Relaxed surfaces of WGa4 (Im-3m)

Miller indices refer to the conventional cell with roughly a = 5.8 Å. A slab's termination, or an adsorbate's site, needn't be the most stable one. Unless it was free, the lattice is the bulk crystal's, which may come from another functional.

A (110) slab (8 Ga and 2 W atoms), relaxed in RPBE:
10
Lattice="5.1526 0 0 -1.7175 4.8579 0 0 0 23.1542" pbc="T T F"
Ga 1.893 2.677 8.359
W 0.168 0.238 9.493
Ga 2.744 0.244 9.463
Ga -0.685 2.669 9.463
Ga 1.027 1.452 11.578
Ga 2.744 3.881 11.576
Ga 2.751 0.24 13.691
Ga -0.691 2.673 13.691
W 1.886 2.667 13.662
Ga 0.176 0.248 14.795

A (110) slab with H added as an adsorbate (8 Ga, 1 H and 2 W atoms), relaxed in RPBE with the first 6 atoms held:
11
Lattice="5.1526 0 0 -1.7175 4.8579 0 0 0 23.1542" pbc="T T F"
Ga 1.893 2.677 7.109
W 0.168 0.238 8.243
Ga 2.744 0.244 8.213
Ga -0.685 2.669 8.213
Ga 1.027 1.452 10.328
Ga 2.744 3.881 10.326
Ga 2.794 0.258 12.463
Ga -0.692 2.576 12.481
W 1.893 2.665 12.493
Ga 0.242 0.142 13.346
H 1.378 3.035 14.128

A (110) slab with H added as an adsorbate (8 Ga, 1 H and 2 W atoms), relaxed in RPBE with the first 6 atoms held:
11
Lattice="5.1526 0 0 -1.7175 4.8579 0 0 0 23.1542" pbc="T T F"
Ga 1.893 2.677 7.109
W 0.168 0.238 8.243
Ga 2.744 0.244 8.213
Ga -0.685 2.669 8.213
Ga 1.027 1.452 10.328
Ga 2.744 3.881 10.326
W 1.874 2.65 12.403
Ga 2.539 0.174 12.532
Ga -0.682 2.452 12.532
Ga 1.55 2.192 14.78
H 1.278 1.808 16.293

A (110) slab with OH added as an adsorbate (8 Ga, 1 H, 1 O and 2 W atoms), relaxed in RPBE with the first 6 atoms held:
12
Lattice="5.1526 0 0 -1.7175 4.8579 0 0 0 23.1542" pbc="T T F"
Ga 1.893 2.677 7.109
W 0.168 0.238 8.243
Ga 2.744 0.244 8.213
Ga -0.685 2.669 8.213
Ga 1.027 1.452 10.328
Ga 2.744 3.881 10.326
W 1.881 2.66 12.393
Ga 2.544 0.182 12.524
Ga -0.677 2.459 12.524
Ga 1.693 2.394 14.828
O 1.639 2.318 16.637
H 1.122 1.586 17.01
